Relaxed structures from a DFT study of these cases:
- Si2H6 adsorbed on methylated amorphous SiO2 (a model of SiOCH), with 2.8 Si-CH3 and 1.4 OH per nm²
- the reaction O-H* + Si2H6 → O-SiH2(SiH3)* + H2 on methylated amorphous SiO2 (a model of SiOCH), with 2.8 Si-CH3 and 1.4 OH per nm²
- the reaction O-H* + Si2H6 → O-SiH3* + SiH4 on methylated amorphous SiO2 (a model of SiOCH), with 2.8 Si-CH3 and 1.4 OH per nm²

They can include metastable forms and reference structures, such as a clean host or a free molecule. Learned potentials proposed many of the starting structures, and made any amorphous part.

A slab (C4H26O56Si31), relaxed in r2SCAN+rVV10 with the first 34 atoms held:
117
Lattice="12.0481 0 0 -0.1842 12.0409 0 0 0 30" pbc="T T F"
H 6.495 8.504 6
H 1.397 2.37 6.221
H 5.891 4.253 6.189
H 11.44 11.547 6.236
O 0.269 11.59 6.618
O 0.771 2.226 6.933
O 8.161 3.645 7.092
H 10.634 4.226 7.212
Si 6.606 3.958 7.436
Si 6.571 8.685 7.449
Si 0.771 0.764 7.654
O 7.192 10.182 7.744
H 2.94 4.14 7.884
Si 9.444 3.98 8.027
O 5.941 2.668 8.148
O 7.549 7.546 8.092
O 5.076 8.57 8.086
O 2.237 0.405 8.21
O 6.488 5.182 8.481
O 9.145 0.083 8.704
O 11.695 0.874 8.784
O 9.067 5.368 8.81
O 3.884 10.753 8.875
O 9.703 2.679 8.951
Si 7.654 6.183 8.968
Si 7.948 10.878 9
Si 3.326 0.06 9.346
Si 10.2 1.178 9.301
Si 4.285 9.267 9.312
O 8.806 9.659 9.647
O 2.968 8.441 9.835
O 6.863 11.426 10.101
O 5.329 9.28 10.562
O 2.308 11.819 10.685
Si 3.011 4.296 9.331
O 2.997 5.889 9.482
O 4.473 1.164 9.663
Si 5.367 2.515 9.672
O 4.381 3.745 9.99
O 1.796 3.584 10.138
O 7.301 6.465 10.514
Si 2.841 7.028 10.588
O 6.535 2.627 10.815
O 10.326 1.086 10.903
Si 9.198 9.478 11.213
O 1.399 6.81 11.303
O 11.724 3.262 11.545
O 10.677 10.023 11.479
O 4.128 7.037 11.59
Si 1.295 3.316 11.657
O 9.014 7.965 11.72
Si 7.093 11.469 11.715
Si 10.469 2.327 11.932
O 9.043 3.152 11.877
Si 4.966 8.404 11.919
Si 7.58 2.412 12.042
Si 7.667 7.09 11.952
Si 2 0.296 12.127
O 7.937 0.847 12.062
O 8.175 10.352 12.098
O 1.96 1.929 12.207
O 0.311 11.832 12.324
O 6.405 7.967 12.518
O 1.696 4.581 12.62
O 5.864 11.275 12.747
Si 1.158 6.121 12.761
Si 11.441 10.597 12.778
O 3.977 9.259 12.869
O 7.987 5.957 13.031
O 0.295 9.352 13.267
O 2.726 11.626 13.266
O 10.771 1.802 13.416
O 11.705 6.109 13.38
O 7.077 2.753 13.546
H 9.229 3.901 13.746
O 1.935 7.165 13.753
O 10.428 11.227 13.897
Si 3.35 10.287 13.957
H 4.012 2.419 14.321
Si 1.138 8.477 14.345
Si 5.967 11.247 14.412
Si 10.332 0.688 14.509
O 9.168 4.288 14.63
Si 8.493 5.778 14.572
H 7.043 9.103 14.703
H 8.268 10.363 14.723
O 8.792 1.015 14.843
O 6.244 0.723 14.946
Si 7.393 1.865 14.918
Si 11.285 6.494 14.948
O 9.696 6.828 14.934
O 2.265 9.5 14.881
O 4.521 10.737 14.948
H 1.8 3.143 14.997
C 7.262 10.114 15.049
H 6.224 5.466 15.44
O 0.049 7.872 15.374
Si 3.146 2.749 15.476
C 7.097 6.052 15.731
H 6.815 7.107 15.713
H 11.428 4.196 15.832
O 11.172 0.872 15.878
H 11.982 0.373 16.004
C 11.784 5.181 16.132
H 7.232 10.119 16.141
H 3.735 3.909 16.201
H 0.825 5.154 16.215
H 1.871 11.937 16.308
C 7.248 2.775 16.502
H 6.35 3.392 16.531
H 8.115 3.394 16.713
H 7.36 5.799 16.759
Si 2.856 0.971 16.962
H 11.387 5.404 17.125
H 7.156 2.022 17.288
H 4.124 0.384 17.455
H 2.064 1.456 18.123

A slab (C4H26O56Si31), relaxed in r2SCAN+rVV10 with the first 34 atoms held:
117
Lattice="12.0481 0 0 -0.1842 12.0409 0 0 0 30" pbc="T T F"
H 6.495 8.504 6
H 1.397 2.37 6.221
H 5.891 4.253 6.189
H 11.44 11.547 6.236
O 0.269 11.59 6.618
O 0.771 2.226 6.933
O 8.161 3.645 7.092
H 10.634 4.226 7.212
Si 6.606 3.958 7.436
Si 6.571 8.685 7.449
Si 0.771 0.764 7.654
O 7.192 10.182 7.744
H 2.94 4.14 7.884
Si 9.444 3.98 8.027
O 5.941 2.668 8.148
O 7.549 7.546 8.092
O 5.076 8.57 8.086
O 2.237 0.405 8.21
O 6.488 5.182 8.481
O 9.145 0.083 8.704
O 11.695 0.874 8.784
O 9.067 5.368 8.81
O 3.884 10.753 8.875
O 9.703 2.679 8.951
Si 7.654 6.183 8.968
Si 7.948 10.878 9
Si 3.326 0.06 9.346
Si 10.2 1.178 9.301
Si 4.285 9.267 9.312
O 8.806 9.659 9.647
O 2.968 8.441 9.835
O 6.863 11.426 10.101
O 5.329 9.28 10.562
O 2.308 11.819 10.685
Si 3.014 4.3 9.33
O 3.009 5.894 9.475
O 4.473 1.163 9.662
Si 5.365 2.514 9.67
O 4.381 3.744 9.99
O 1.795 3.601 10.142
O 7.303 6.462 10.515
Si 2.845 7.026 10.585
O 6.533 2.622 10.814
O 10.325 1.09 10.904
Si 9.201 9.478 11.212
O 1.402 6.8 11.296
O 11.72 3.272 11.537
O 10.679 10.022 11.48
O 4.129 7.037 11.589
Si 1.292 3.321 11.657
O 9.015 7.965 11.719
Si 7.094 11.467 11.714
Si 10.465 2.339 11.924
O 9.036 3.158 11.869
Si 4.966 8.405 11.92
Si 7.577 2.411 12.039
Si 7.67 7.09 11.952
Si 1.999 0.296 12.128
O 7.938 0.845 12.069
O 8.176 10.35 12.096
O 1.954 1.929 12.195
O 0.309 11.831 12.327
O 6.406 7.965 12.518
O 1.689 4.578 12.633
O 5.864 11.269 12.742
Si 1.156 6.124 12.758
Si 11.433 10.603 12.784
O 3.977 9.26 12.868
O 7.996 5.959 13.033
O 0.277 9.356 13.287
O 2.729 11.626 13.264
O 10.762 1.824 13.414
O 11.698 6.117 13.37
O 7.076 2.756 13.543
O 1.928 7.171 13.748
H 9.214 3.891 13.756
O 10.397 11.241 13.876
Si 3.35 10.288 13.958
H 3.958 2.354 14.31
Si 1.134 8.482 14.352
Si 5.971 11.239 14.407
Si 10.335 0.695 14.494
O 9.16 4.282 14.638
Si 8.491 5.776 14.576
H 7.07 9.103 14.683
H 8.279 10.378 14.73
O 6.255 0.715 14.936
O 8.803 1.047 14.869
Si 7.387 1.871 14.917
Si 11.291 6.493 14.941
O 9.699 6.816 14.947
O 2.268 9.498 14.881
O 4.529 10.73 14.946
H 1.692 2.839 15.013
C 7.272 10.113 15.042
H 6.219 5.467 15.43
O 0.055 7.86 15.384
Si 3.09 2.644 15.476
C 7.087 6.058 15.725
H 6.801 7.111 15.69
O 11.293 0.76 15.798
H 11.42 4.188 15.763
H 3.545 3.925 16.088
H 0.845 5.101 16.143
C 11.803 5.152 16.093
H 7.23 10.106 16.133
H 11.246 1.54 16.354
C 7.201 2.783 16.498
H 6.281 3.369 16.513
H 2.302 11.755 16.59
H 8.04 3.436 16.719
H 7.339 5.818 16.759
Si 3.099 0.964 17.099
H 11.434 5.353 17.101
H 7.121 2.031 17.286
H 4.466 0.685 17.603
H 2.276 1.45 18.242

A slab (C4H26O56Si31), relaxed in r2SCAN+rVV10 with the first 34 atoms held:
117
Lattice="12.0481 0 0 -0.1842 12.0409 0 0 0 30" pbc="T T F"
H 6.495 8.504 6
H 1.397 2.37 6.221
H 5.891 4.253 6.189
H 11.44 11.547 6.236
O 0.269 11.59 6.618
O 0.771 2.226 6.933
O 8.161 3.645 7.092
H 10.634 4.226 7.212
Si 6.606 3.958 7.436
Si 6.571 8.685 7.449
Si 0.771 0.764 7.654
O 7.192 10.182 7.744
H 2.94 4.14 7.884
Si 9.444 3.98 8.027
O 5.941 2.668 8.148
O 7.549 7.546 8.092
O 5.076 8.57 8.086
O 2.237 0.405 8.21
O 6.488 5.182 8.481
O 9.145 0.083 8.704
O 11.695 0.874 8.784
O 9.067 5.368 8.81
O 3.884 10.753 8.875
O 9.703 2.679 8.951
Si 7.654 6.183 8.968
Si 7.948 10.878 9
Si 3.326 0.06 9.346
Si 10.2 1.178 9.301
Si 4.285 9.267 9.312
O 8.806 9.659 9.647
O 2.968 8.441 9.835
O 6.863 11.426 10.101
O 5.329 9.28 10.562
O 2.308 11.819 10.685
Si 3.011 4.297 9.33
O 3 5.891 9.48
O 4.473 1.164 9.663
Si 5.366 2.515 9.671
O 4.381 3.745 9.99
O 1.794 3.589 10.138
O 7.301 6.466 10.514
Si 2.842 7.027 10.587
O 6.533 2.626 10.815
O 10.326 1.087 10.903
Si 9.198 9.479 11.213
O 1.4 6.807 11.301
O 11.723 3.265 11.544
O 10.676 10.024 11.48
O 4.128 7.037 11.589
Si 1.294 3.318 11.656
O 9.014 7.966 11.72
Si 7.092 11.469 11.715
Si 10.468 2.329 11.932
O 9.042 3.153 11.877
Si 4.966 8.404 11.919
Si 7.578 2.411 12.042
Si 7.668 7.09 11.951
Si 2 0.296 12.127
O 7.937 0.846 12.063
O 8.174 10.351 12.098
O 1.958 1.929 12.202
O 0.311 11.831 12.326
O 6.405 7.967 12.518
O 1.696 4.58 12.622
O 5.864 11.274 12.747
Si 1.158 6.121 12.76
Si 11.438 10.599 12.78
O 3.977 9.26 12.867
O 7.989 5.957 13.03
O 0.29 9.353 13.272
O 2.727 11.628 13.266
O 10.772 1.805 13.416
O 11.705 6.109 13.38
O 7.073 2.753 13.545
H 9.223 3.898 13.748
O 1.934 7.166 13.752
O 10.425 11.232 13.896
Si 3.35 10.287 13.956
H 3.97 2.447 14.341
Si 1.137 8.477 14.345
Si 5.967 11.246 14.413
Si 10.332 0.693 14.51
O 9.166 4.288 14.63
Si 8.492 5.778 14.572
H 7.055 9.105 14.695
H 8.27 10.374 14.732
O 8.794 1.025 14.848
O 6.246 0.721 14.946
Si 7.39 1.868 14.919
Si 11.286 6.493 14.949
O 9.696 6.827 14.935
O 2.264 9.501 14.879
O 4.521 10.736 14.948
H 1.706 3.049 14.974
C 7.264 10.115 15.049
H 6.222 5.462 15.433
O 0.05 7.87 15.376
Si 3.066 2.737 15.478
C 7.09 6.055 15.724
H 6.802 7.108 15.692
H 11.426 4.194 15.835
O 11.176 0.874 15.877
H 11.99 0.378 15.996
C 11.785 5.179 16.133
H 7.226 10.113 16.141
H 3.578 3.932 16.204
H 0.825 5.15 16.214
H 1.858 11.91 16.321
C 7.231 2.779 16.501
H 6.31 3.363 16.534
H 8.076 3.43 16.705
H 7.347 5.815 16.756
Si 2.836 0.955 16.968
H 11.389 5.406 17.126
H 7.172 2.025 17.29
H 4.117 0.381 17.441
H 2.049 1.425 18.139

A slab (C4H26O56Si31), relaxed in r2SCAN+rVV10 with the first 34 atoms held:
117
Lattice="12.0481 0 0 -0.1842 12.0409 0 0 0 30" pbc="T T F"
H 6.495 8.504 6
H 1.397 2.37 6.221
H 5.891 4.253 6.189
H 11.44 11.547 6.236
O 0.269 11.59 6.618
O 0.771 2.226 6.933
O 8.161 3.645 7.092
H 10.634 4.226 7.212
Si 6.606 3.958 7.436
Si 6.571 8.685 7.449
Si 0.771 0.764 7.654
O 7.192 10.182 7.744
H 2.94 4.14 7.884
Si 9.444 3.98 8.027
O 5.941 2.668 8.148
O 7.549 7.546 8.092
O 5.076 8.57 8.086
O 2.237 0.405 8.21
O 6.488 5.182 8.481
O 9.145 0.083 8.704
O 11.695 0.874 8.784
O 9.067 5.368 8.81
O 3.884 10.753 8.875
O 9.703 2.679 8.951
Si 7.654 6.183 8.968
Si 7.948 10.878 9
Si 3.326 0.06 9.346
Si 10.2 1.178 9.301
Si 4.285 9.267 9.312
O 8.806 9.659 9.647
O 2.968 8.441 9.835
O 6.863 11.426 10.101
O 5.329 9.28 10.562
O 2.308 11.819 10.685
Si 3.012 4.297 9.331
O 3.001 5.891 9.481
O 4.473 1.164 9.663
Si 5.367 2.515 9.671
O 4.381 3.745 9.99
O 1.795 3.589 10.137
O 7.302 6.465 10.515
Si 2.842 7.027 10.587
O 6.535 2.627 10.814
O 10.326 1.087 10.903
Si 9.198 9.479 11.213
O 1.4 6.808 11.301
O 11.723 3.265 11.544
O 10.676 10.027 11.478
O 4.128 7.037 11.59
Si 1.295 3.318 11.656
O 9.015 7.966 11.72
Si 7.092 11.469 11.715
Si 10.469 2.33 11.932
O 9.043 3.153 11.877
Si 4.966 8.405 11.92
Si 7.579 2.412 12.042
Si 7.669 7.09 11.952
Si 2.001 0.297 12.127
O 7.936 0.846 12.063
O 8.175 10.352 12.098
O 1.96 1.929 12.201
O 0.312 11.832 12.327
O 6.405 7.967 12.518
O 1.698 4.581 12.622
O 5.863 11.273 12.745
Si 1.159 6.122 12.761
Si 11.438 10.599 12.779
O 3.976 9.26 12.867
O 7.992 5.958 13.031
O 0.288 9.352 13.27
O 2.728 11.629 13.266
O 10.773 1.805 13.416
O 11.706 6.109 13.38
O 7.076 2.755 13.545
H 9.227 3.898 13.747
O 1.935 7.168 13.751
O 10.424 11.232 13.895
Si 3.35 10.288 13.956
H 3.987 2.452 14.318
Si 1.136 8.478 14.345
Si 5.967 11.247 14.411
Si 10.333 0.694 14.509
O 9.169 4.286 14.63
Si 8.494 5.776 14.573
H 7.057 9.106 14.692
H 8.271 10.377 14.735
O 8.795 1.026 14.848
O 6.246 0.723 14.941
Si 7.391 1.869 14.919
Si 11.289 6.491 14.95
O 9.698 6.824 14.938
O 2.261 9.505 14.878
O 4.522 10.736 14.948
H 1.715 3.015 14.956
C 7.263 10.116 15.048
H 6.227 5.453 15.435
O 0.05 7.87 15.376
Si 3.087 2.754 15.456
C 7.093 6.05 15.727
H 6.801 7.102 15.696
H 11.43 4.192 15.832
O 11.177 0.873 15.877
H 11.99 0.377 15.994
H 3.573 3.987 16.135
C 11.793 5.175 16.129
H 7.222 10.112 16.14
H 0.834 5.143 16.199
H 1.948 11.938 16.402
C 7.233 2.774 16.504
H 6.313 3.36 16.542
H 8.079 3.423 16.711
H 7.351 5.81 16.759
Si 2.926 1.009 16.999
H 11.407 5.399 17.126
H 7.172 2.016 17.289
H 4.233 0.475 17.449
H 2.17 1.496 18.183

A slab (C4H26O56Si31), relaxed in r2SCAN+rVV10 with the first 34 atoms held:
117
Lattice="12.0481 0 0 -0.1842 12.0409 0 0 0 30" pbc="T T F"
H 6.495 8.504 6
H 1.397 2.37 6.221
H 5.891 4.253 6.189
H 11.44 11.547 6.236
O 0.269 11.59 6.618
O 0.771 2.226 6.933
O 8.161 3.645 7.092
H 10.634 4.226 7.212
Si 6.606 3.958 7.436
Si 6.571 8.685 7.449
Si 0.771 0.764 7.654
O 7.192 10.182 7.744
H 2.94 4.14 7.884
Si 9.444 3.98 8.027
O 5.941 2.668 8.148
O 7.549 7.546 8.092
O 5.076 8.57 8.086
O 2.237 0.405 8.21
O 6.488 5.182 8.481
O 9.145 0.083 8.704
O 11.695 0.874 8.784
O 9.067 5.368 8.81
O 3.884 10.753 8.875
O 9.703 2.679 8.951
Si 7.654 6.183 8.968
Si 7.948 10.878 9
Si 3.326 0.06 9.346
Si 10.2 1.178 9.301
Si 4.285 9.267 9.312
O 8.806 9.659 9.647
O 2.968 8.441 9.835
O 6.863 11.426 10.101
O 5.329 9.28 10.562
O 2.308 11.819 10.685
Si 3.007 4.298 9.335
O 2.994 5.891 9.486
O 4.475 1.165 9.665
Si 5.368 2.518 9.673
O 4.378 3.745 9.99
O 1.795 3.594 10.158
O 7.303 6.475 10.512
Si 2.845 7.028 10.594
O 6.538 2.647 10.816
O 10.338 1.083 10.902
Si 9.212 9.483 11.207
O 1.413 6.801 11.328
O 10.701 10.018 11.441
O 11.745 3.242 11.597
O 4.138 7.038 11.589
Si 1.316 3.315 11.683
O 9.023 7.972 11.722
Si 7.103 11.472 11.714
Si 10.478 2.309 11.949
O 9.063 3.152 11.876
Si 7.674 7.099 11.947
Si 4.973 8.406 11.922
O 7.941 0.857 12.035
Si 7.592 2.421 12.036
Si 2.021 0.3 12.132
O 8.2 10.367 12.095
O 2.003 1.933 12.223
O 0.327 11.844 12.331
O 6.415 7.978 12.517
O 1.721 4.577 12.65
Si 11.474 10.58 12.739
Si 1.181 6.119 12.791
O 5.884 11.278 12.758
O 3.987 9.254 12.878
O 7.986 5.956 13.018
O 0.351 9.341 13.199
O 2.76 11.624 13.249
O 10.748 1.752 13.429
O 11.732 6.1 13.421
O 7.11 2.755 13.549
H 9.259 3.924 13.716
O 1.955 7.171 13.777
O 10.443 11.158 13.868
Si 3.367 10.293 13.96
H 4.451 3.482 14.329
Si 1.156 8.498 14.328
Si 5.969 11.266 14.427
Si 10.303 0.606 14.482
O 9.237 4.323 14.596
Si 8.511 5.788 14.553
H 0.724 2.823 14.74
H 8.26 10.317 14.701
O 8.751 0.905 14.771
H 6.982 9.113 14.788
O 6.208 0.753 14.948
Si 7.41 1.84 14.906
O 9.684 6.878 14.901
O 2.263 9.531 14.883
Si 11.274 6.55 14.96
O 4.534 10.73 14.959
C 7.258 10.13 15.074
O 0.035 7.94 15.348
H 3.202 5.23 15.428
H 6.266 5.397 15.427
H 2.113 0.999 15.499
Si 3.619 3.806 15.516
Si 1.751 2.423 15.723
C 7.115 6.016 15.722
H 6.791 7.059 15.705
O 11.106 0.76 15.881
H 11.318 4.329 16.032
H 11.759 0.093 16.099
C 11.725 5.316 16.242
H 7.268 10.185 16.166
H 0.764 5.247 16.324
C 7.447 2.728 16.506
H 6.622 3.428 16.62
H 8.387 3.254 16.653
H 4.455 3.667 16.737
H 7.388 5.77 16.748
H 1.2 2.554 17.094
H 11.351 5.649 17.213
H 7.345 1.968 17.285

A slab (C4H26O56Si31), relaxed in r2SCAN+rVV10 with the first 34 atoms held:
117
Lattice="12.0481 0 0 -0.1842 12.0409 0 0 0 30" pbc="T T F"
H 6.495 8.504 6
H 1.397 2.37 6.221
H 5.891 4.253 6.189
H 11.44 11.547 6.236
O 0.269 11.59 6.618
O 0.771 2.226 6.933
O 8.161 3.645 7.092
H 10.634 4.226 7.212
Si 6.606 3.958 7.436
Si 6.571 8.685 7.449
Si 0.771 0.764 7.654
O 7.192 10.182 7.744
H 2.94 4.14 7.884
Si 9.444 3.98 8.027
O 5.941 2.668 8.148
O 7.549 7.546 8.092
O 5.076 8.57 8.086
O 2.237 0.405 8.21
O 6.488 5.182 8.481
O 9.145 0.083 8.704
O 11.695 0.874 8.784
O 9.067 5.368 8.81
O 3.884 10.753 8.875
O 9.703 2.679 8.951
Si 7.654 6.183 8.968
Si 7.948 10.878 9
Si 3.326 0.06 9.346
Si 10.2 1.178 9.301
Si 4.285 9.267 9.312
O 8.806 9.659 9.647
O 2.968 8.441 9.835
O 6.863 11.426 10.101
O 5.329 9.28 10.562
O 2.308 11.819 10.685
Si 3.015 4.297 9.332
O 3.011 5.892 9.47
O 4.473 1.164 9.663
Si 5.367 2.515 9.67
O 4.384 3.745 9.99
O 1.803 3.596 10.154
O 7.308 6.464 10.516
Si 2.85 7.023 10.581
O 6.539 2.63 10.807
O 10.326 1.085 10.903
Si 9.201 9.483 11.213
O 1.41 6.791 11.293
O 10.678 10.033 11.481
O 11.731 3.253 11.55
O 4.137 7.033 11.582
Si 1.302 3.314 11.671
O 9.022 7.969 11.72
Si 7.091 11.469 11.715
Si 10.47 2.325 11.934
O 9.045 3.152 11.876
Si 4.973 8.399 11.918
Si 7.579 2.414 12.036
Si 7.678 7.091 11.952
Si 2.006 0.294 12.13
O 7.932 0.849 12.06
O 8.175 10.353 12.098
O 1.972 1.928 12.22
O 0.315 11.835 12.337
O 6.413 7.965 12.517
O 1.691 4.573 12.647
O 5.862 11.273 12.746
Si 1.159 6.12 12.756
Si 11.436 10.605 12.786
O 3.987 9.243 12.878
O 8.004 5.962 13.034
O 2.739 11.609 13.249
O 0.28 9.354 13.282
O 10.764 1.803 13.421
O 11.7 6.123 13.359
O 7.067 2.763 13.535
H 9.222 3.892 13.735
O 1.933 7.171 13.743
O 10.418 11.237 13.896
Si 3.352 10.276 13.955
Si 1.133 8.476 14.348
Si 5.957 11.259 14.413
Si 10.306 0.694 14.511
O 9.167 4.273 14.621
Si 8.502 5.768 14.575
H 7.023 9.12 14.745
H 8.26 10.369 14.717
O 8.759 1.003 14.823
O 6.21 0.743 14.93
Si 7.373 1.872 14.906
Si 11.301 6.477 14.94
O 2.263 9.499 14.882
O 9.71 6.803 14.957
O 4.516 10.737 14.952
C 7.256 10.138 15.062
H 3.497 2.053 15.198
H 6.226 5.472 15.43
O 0.058 7.854 15.381
C 7.103 6.047 15.729
H 6.831 7.105 15.714
H 11.42 4.167 15.784
H 1.946 0.332 15.874
O 11.101 0.887 15.903
H 12.026 0.632 15.954
H 0.885 5.055 16.047
C 11.843 5.13 16.066
H 7.24 10.17 16.154
Si 2.766 1.484 16.355
C 7.248 2.774 16.496
H 6.342 3.377 16.551
H 8.111 3.403 16.693
H 7.358 5.788 16.757
H 1.813 2.501 16.872
H 11.551 5.35 17.096
H 7.185 2.015 17.279
H 5.006 11.867 17.661
Si 4.153 0.788 18.102
H 4.818 1.973 18.701
H 3.314 0.152 19.149

A slab (C4H20O56Si29), relaxed in r2SCAN+rVV10 with the first 34 atoms held:
109
Lattice="12.0481 0 0 -0.1842 12.0409 0 0 0 30" pbc="T T F"
H 6.495 8.504 6
H 1.397 2.37 6.221
H 5.891 4.253 6.189
H 11.44 11.547 6.236
O 0.269 11.59 6.618
O 0.771 2.226 6.933
O 8.161 3.645 7.092
H 10.634 4.226 7.212
Si 6.606 3.958 7.436
Si 6.571 8.685 7.449
Si 0.771 0.764 7.654
O 7.192 10.182 7.744
H 2.94 4.14 7.884
Si 9.444 3.98 8.027
O 5.941 2.668 8.148
O 7.549 7.546 8.092
O 5.076 8.57 8.086
O 2.237 0.405 8.21
O 6.488 5.182 8.481
O 9.145 0.083 8.704
O 11.695 0.874 8.784
O 9.067 5.368 8.81
O 3.884 10.753 8.875
O 9.703 2.679 8.951
Si 7.654 6.183 8.968
Si 7.948 10.878 9
Si 3.326 0.06 9.346
Si 10.2 1.178 9.301
Si 4.285 9.267 9.312
O 8.806 9.659 9.647
O 2.968 8.441 9.835
O 6.863 11.426 10.101
O 5.329 9.28 10.562
O 2.308 11.819 10.685
Si 3.015 4.298 9.331
O 3.013 5.893 9.468
O 4.473 1.163 9.661
Si 5.366 2.514 9.669
O 4.383 3.745 9.99
O 1.801 3.599 10.151
O 7.307 6.463 10.516
Si 2.85 7.024 10.58
O 6.536 2.624 10.808
O 10.323 1.087 10.904
Si 9.204 9.481 11.212
O 1.407 6.792 11.288
O 11.726 3.26 11.542
O 10.683 10.026 11.477
O 4.136 7.032 11.582
Si 1.298 3.315 11.667
O 9.02 7.968 11.719
Si 7.093 11.465 11.714
Si 10.465 2.334 11.926
O 9.038 3.156 11.869
Si 4.968 8.402 11.919
Si 7.577 2.411 12.036
Si 7.675 7.091 11.951
Si 2.006 0.293 12.134
O 7.932 0.845 12.069
O 8.179 10.352 12.095
O 1.965 1.928 12.213
O 0.316 11.831 12.335
O 6.409 7.964 12.517
O 1.683 4.575 12.644
O 5.863 11.261 12.741
Si 1.156 6.123 12.752
Si 11.434 10.604 12.784
O 3.976 9.247 12.868
O 8.006 5.962 13.034
O 0.269 9.352 13.292
O 2.74 11.616 13.259
O 10.755 1.82 13.417
O 11.694 6.128 13.354
O 7.069 2.763 13.536
H 9.205 3.884 13.748
O 1.928 7.171 13.741
O 10.393 11.239 13.873
Si 3.354 10.28 13.959
Si 1.134 8.479 14.352
Si 5.966 11.241 14.407
Si 10.318 0.689 14.492
O 9.16 4.274 14.631
Si 8.498 5.771 14.576
H 7.079 9.116 14.687
H 8.283 10.394 14.736
O 6.23 0.724 14.922
O 8.783 1.039 14.856
Si 7.371 1.871 14.907
Si 11.302 6.482 14.933
O 2.265 9.498 14.881
O 4.533 10.711 14.948
O 9.71 6.801 14.962
C 7.276 10.127 15.046
H 6.228 5.455 15.433
O 0.062 7.848 15.387
H 11.382 4.175 15.742
C 7.091 6.056 15.721
H 6.798 7.107 15.673
O 11.258 0.753 15.809
H 0.876 5.012 16.012
C 11.837 5.116 16.047
H 7.232 10.119 16.138
H 11.185 1.523 16.376
C 7.2 2.776 16.493
H 6.262 3.33 16.534
H 8.023 3.455 16.695
H 7.345 5.832 16.758
H 11.557 5.328 17.081
H 7.165 2.02 17.281

A slab (C4H24O56Si31), relaxed in r2SCAN+rVV10 with the first 34 atoms held:
115
Lattice="12.0481 0 0 -0.1842 12.0409 0 0 0 30" pbc="T T F"
H 6.495 8.504 6
H 1.397 2.37 6.221
H 5.891 4.253 6.189
H 11.44 11.547 6.236
O 0.269 11.59 6.618
O 0.771 2.226 6.933
O 8.161 3.645 7.092
H 10.634 4.226 7.212
Si 6.606 3.958 7.436
Si 6.571 8.685 7.449
Si 0.771 0.764 7.654
O 7.192 10.182 7.744
H 2.94 4.14 7.884
Si 9.444 3.98 8.027
O 5.941 2.668 8.148
O 7.549 7.546 8.092
O 5.076 8.57 8.086
O 2.237 0.405 8.21
O 6.488 5.182 8.481
O 9.145 0.083 8.704
O 11.695 0.874 8.784
O 9.067 5.368 8.81
O 3.884 10.753 8.875
O 9.703 2.679 8.951
Si 7.654 6.183 8.968
Si 7.948 10.878 9
Si 3.326 0.06 9.346
Si 10.2 1.178 9.301
Si 4.285 9.267 9.312
O 8.806 9.659 9.647
O 2.968 8.441 9.835
O 6.863 11.426 10.101
O 5.329 9.28 10.562
O 2.308 11.819 10.685
Si 3.015 4.3 9.329
O 3.016 5.895 9.464
O 4.472 1.163 9.662
Si 5.364 2.515 9.668
O 4.381 3.744 9.99
O 1.799 3.602 10.146
O 7.308 6.463 10.516
Si 2.85 7.022 10.578
O 6.535 2.628 10.804
O 10.322 1.088 10.904
Si 9.199 9.485 11.215
O 1.405 6.788 11.281
O 11.725 3.261 11.535
O 10.675 10.035 11.493
O 4.135 7.031 11.582
Si 1.296 3.316 11.661
O 9.018 7.971 11.72
Si 7.089 11.471 11.714
Si 10.462 2.339 11.923
O 9.036 3.16 11.866
Si 4.97 8.399 11.916
Si 7.574 2.417 12.033
Si 7.676 7.091 11.952
Si 2.003 0.293 12.132
O 7.93 0.851 12.064
O 8.172 10.355 12.097
O 1.965 1.928 12.203
O 0.31 11.839 12.342
O 6.409 7.963 12.517
O 1.681 4.573 12.64
Si 1.15 6.12 12.744
O 5.857 11.272 12.74
Si 11.427 10.615 12.799
O 3.979 9.251 12.861
O 8.006 5.963 13.034
O 11.689 6.128 13.344
O 0.265 9.367 13.312
O 2.725 11.611 13.267
O 10.754 1.832 13.417
O 7.058 2.772 13.529
H 9.21 3.886 13.75
O 1.923 7.17 13.73
O 10.397 11.261 13.895
Si 3.354 10.273 13.956
Si 1.132 8.472 14.353
Si 5.956 11.258 14.406
Si 10.297 0.722 14.5
O 9.151 4.271 14.634
Si 8.496 5.77 14.578
H 7.06 9.132 14.708
H 8.272 10.404 14.723
O 8.754 1.033 14.83
O 6.204 0.742 14.918
Si 7.354 1.883 14.904
Si 11.301 6.468 14.93
O 2.28 9.475 14.88
O 4.526 10.717 14.947
H 2.391 2.229 14.963
O 9.711 6.797 14.961
C 7.268 10.148 15.049
H 6.22 5.476 15.427
O 0.062 7.836 15.386
H 11.449 4.138 15.705
C 7.091 6.063 15.723
H 6.811 7.118 15.684
O 11.154 0.913 15.845
H 0.894 5.045 16.024
C 11.85 5.098 16.029
H 7.236 10.156 16.141
H 0.553 11.02 16.118
Si 2.272 1.763 16.368
C 7.194 2.784 16.492
H 6.27 3.362 16.53
Si 0.43 0.336 16.636
H 8.036 3.437 16.702
H 3.51 1.039 16.755
H 7.34 5.825 16.757
H 11.537 5.275 17.06
H 2.123 2.953 17.248
H 7.136 2.025 17.275
H 0.083 0.214 18.075
